Relaxed structures from a DFT study of a free-standing 0.81 nm diameter [111] nanowire of IrAl (Pm-3m); 20 atoms per repeat

They can include metastable forms, forms that only their symmetry keeps from distorting, and reference structures, such as a clean host or a free molecule. Many lattices were held, and may come from another functional.

A wire (10 Al and 10 Ir atoms), relaxed in PBEsol:
20
Lattice="5.1857 0 0 0 18.3 0 0 -9.15 15.8483" pbc="T F F"
Al 4.449 3.93 4.825
Al 0.995 6.36 4.833
Ir 1.822 4.01 4.944
Ir 3.661 6.306 4.926
Al 0.864 2.6 6.784
Ir 3.457 2.773 6.884
Ir 0.07 5.14 6.946
Al 2.672 5.157 6.917
Ir 1.822 7.438 6.924
Al 4.449 7.581 6.933
Al 2.466 1.569 8.915
Ir 5.092 1.711 8.925
Ir 1.659 4.01 8.902
Al 4.242 3.993 8.932
Ir 3.457 6.377 8.965
Al 0.865 6.55 9.064
Ir 3.253 2.844 10.922
Ir 5.092 5.14 10.905
Al 0.734 2.79 11.015
Al 2.466 5.22 11.023

A wire (10 Al and 10 Ir atoms), relaxed in r2SCAN:
20
Lattice="5.1857 0 0 0 18.3 0 0 -9.15 15.8483" pbc="T F F"
Al 4.439 3.937 4.834
Al 1.021 6.352 4.847
Ir 1.812 4 4.932
Ir 3.69 6.319 4.903
Al 0.865 2.607 6.788
Ir 3.458 2.776 6.886
Ir 0.067 5.139 6.948
Al 2.672 5.168 6.898
Ir 1.812 7.454 6.926
Al 4.439 7.57 6.931
Al 2.475 1.58 8.917
Ir 5.102 1.697 8.922
Ir 1.66 4.011 8.9
Al 4.24 3.982 8.951
Ir 3.458 6.374 8.963
Al 0.865 6.543 9.06
Ir 3.225 2.831 10.946
Ir 5.102 5.15 10.916
Al 0.709 2.798 11.002
Al 2.475 5.213 11.014
